Relaxed structures: ScOBr on ZrSSe

In the stack, the two sheets are strained by up to about 3% to share a cell.

The stack (Br24O24S14Sc24Se14Zr14), relaxed in r2SCAN+rVV10:
114
Lattice="13.102 0 0 3.5473 12.8863 0 0 0 26.3201" pbc="T T F"
S 2.17 0.011 6.999
S 8.719 0.012 6.999
S 5.484 1.852 6.998
S 12.033 1.853 6.998
S 2.246 3.694 6.997
S 8.799 3.693 6.997
S 5.561 5.536 6.997
S 12.113 5.535 6.997
S 2.325 7.377 6.998
S 8.876 7.377 6.998
S 5.639 9.218 6.999
S 12.19 9.218 6.999
S 8.953 11.058 7
S 15.505 11.058 7
Zr 3.318 1.837 8.386
Zr 9.869 1.838 8.386
Zr 6.633 3.678 8.384
Zr 13.183 3.68 8.384
Zr 3.395 5.52 8.384
Zr 9.948 5.519 8.385
Zr 6.709 7.36 8.386
Zr 13.262 7.36 8.387
Zr 3.474 9.2 8.389
Zr 10.024 9.2 8.389
Zr 6.788 11.042 8.389
Zr 13.339 11.041 8.39
Zr 3.551 12.883 8.388
Zr 10.103 12.883 8.388
Se 1.137 1.835 9.999
Se 7.69 1.833 10.014
Se 4.455 3.675 9.992
Se 11.004 3.672 10.01
Se 7.774 5.513 9.994
Se 14.318 5.51 10.008
Se 4.531 7.35 10.011
Se 11.089 7.353 10.005
Se 7.846 9.192 10.014
Se 14.401 9.195 10.014
Se 4.61 11.037 10.018
Se 11.16 11.036 10.015
Se 7.924 12.879 10.017
Se 14.472 12.879 10.01
Br 6.861 0.169 13.499
Br 1.703 1.238 13.511
Br 9.637 2.317 13.499
Br 4.473 3.388 13.519
Br 12.414 4.467 13.499
Br 7.241 5.539 13.516
Br 2.088 6.618 13.502
Br 10.015 7.689 13.507
Br 4.861 8.765 13.503
Br 12.794 9.835 13.501
Br 7.633 10.911 13.501
Br 15.576 11.978 13.503
Sc 0.311 0.17 15.495
Sc 8.248 1.244 15.493
Sc 3.084 2.317 15.499
Sc 11.024 3.392 15.493
Sc 5.86 4.466 15.5
Sc 13.798 5.539 15.493
Sc 8.636 6.614 15.497
Sc 3.472 7.688 15.494
Sc 11.409 8.761 15.494
Sc 6.247 9.836 15.493
Sc 14.185 10.909 15.494
Sc 9.02 11.982 15.492
O 4.28 0.706 16.118
O 12.219 1.782 16.118
O 7.055 2.854 16.119
O 1.89 3.928 16.119
O 9.829 5.003 16.117
O 4.665 6.076 16.118
O 12.604 7.15 16.117
O 7.441 8.225 16.119
O 15.379 9.298 16.119
O 10.215 10.371 16.119
O 5.052 11.446 16.118
O 12.99 12.519 16.117
O 6.861 0.17 16.708
O 1.697 1.244 16.71
O 9.637 2.319 16.708
O 4.472 3.391 16.713
O 12.411 4.465 16.708
O 7.248 5.54 16.711
O 2.084 6.614 16.708
O 10.023 7.687 16.709
O 4.86 8.762 16.709
O 12.797 9.834 16.709
O 7.634 10.909 16.709
O 15.572 11.983 16.709
Sc 10.831 0.707 17.333
Sc 5.666 1.78 17.333
Sc 13.605 2.854 17.334
Sc 8.442 3.929 17.333
Sc 3.277 5.002 17.333
Sc 11.217 6.076 17.334
Sc 6.054 7.151 17.333
Sc 13.991 8.224 17.333
Sc 8.828 9.298 17.334
Sc 3.665 10.372 17.333
Sc 11.602 11.446 17.333
Sc 6.44 12.519 17.334
Br 4.279 0.708 19.322
Br 12.218 1.78 19.322
Br 7.054 2.855 19.321
Br 1.89 3.929 19.322
Br 9.83 5.002 19.322
Br 4.666 6.077 19.322
Br 12.604 7.151 19.322
Br 7.441 8.223 19.322
Br 15.379 9.298 19.321
Br 10.215 10.373 19.322
Br 5.052 11.445 19.322
Br 12.99 12.52 19.322
